Relaxed structures from a DFT study of the aqueous cleavage of the Si-N bond of Si(OH)3-NHCH3 (a cluster model of SiCN) by HF2⁻; 3 further explicit waters

They can include metastable forms and fragments. Learned potentials proposed many of the starting structures.

The reactants' complex (1 C, 2 F, 14 H, 1 N, 6 O and 1 Si atoms, charge -1, singlet), relaxed in B3LYP-D4 in a continuum of water:
25
pbc="F F F"
C 1.788 -0.816 -1.097
N 0.472 -0.646 -0.421
Si 0.454 0.316 1.143
O 1.268 -0.53 2.23
O 1.234 1.704 0.838
O -1.119 0.49 1.483
F 0.715 -2.859 2.647
F -2.342 2.018 -0.107
O -0.307 3.619 -0.197
O -1.434 0.652 -2.132
O -0.404 -3.245 0.367
H 2.49 -1.309 -0.412
H 2.183 0.167 -1.38
H 1.657 -1.434 -1.994
H 0.079 -1.595 -0.214
H 1.034 -1.533 2.431
H 0.721 2.46 0.429
H -1.671 1.097 0.883
H -1.152 3.086 -0.215
H -0.101 3.808 -1.125
H -0.012 -3.167 1.287
H -2.111 0.03 -2.436
H -1.873 1.187 -1.415
H -0.204 -0.214 -1.093
H -1.362 -3.287 0.499

The products' complex (1 C, 2 F, 14 H, 1 N, 6 O and 1 Si atoms, charge -1, singlet), relaxed in B3LYP-D4 in a continuum of water:
25
pbc="F F F"
C -2.266 1.47 -0.248
N -1.734 0.103 -0.06
Si 1.545 0.622 1.455
O 0.161 -0.02 1.872
O 1.428 2.008 0.574
O 2.589 -0.419 0.722
F 2.383 1.129 2.761
F -0.251 -0.646 -2.142
O 1.247 -2.264 -0.741
O -0.172 -2.625 1.635
O 1.002 1.597 -2.062
H -2.963 1.484 -1.096
H -2.785 1.792 0.664
H -1.428 2.149 -0.45
H -2.484 -0.566 0.139
H -1.035 0.065 0.743
H 1.275 1.888 -0.401
H 0.674 -2.53 0.014
H 0.67 -1.681 -1.306
H 2.162 -1.122 0.161
H 0.538 0.71 -2.136
H -1.128 -2.761 1.557
H -0.058 -1.636 1.783
H -1.218 -0.231 -0.919
H 1.849 1.482 -2.518

An intermediate (1 C, 2 F, 14 H, 1 N, 6 O and 1 Si atoms, charge -1, singlet), relaxed in B3LYP-D4 in a continuum of water:
25
pbc="F F F"
C -1.99 2.627 -0.141
N -0.701 2.135 0.396
Si -0.534 0.239 0.943
O -1.721 0.582 2.071
O -0.93 -0.17 -0.622
O 1.051 0.591 1.291
F 2.181 -2.109 -1.375
F -0.422 -1.393 1.457
O 2.823 -1.481 1.032
O -0.328 -2.703 -1.491
O 1.382 0.244 -2.301
H -1.918 3.694 -0.396
H -2.774 2.486 0.612
H -2.247 2.056 -1.04
H -0.436 2.708 1.203
H -1.965 -0.178 2.619
H -0.829 -1.128 -0.847
H 1.66 -0.187 1.318
H 2.643 -2.252 1.589
H 2.582 -1.767 0.099
H 0.533 0.294 -1.819
H 0.66 -2.544 -1.435
H -0.506 -3.43 -0.876
H 0.034 2.307 -0.297
H 1.753 -0.621 -1.99
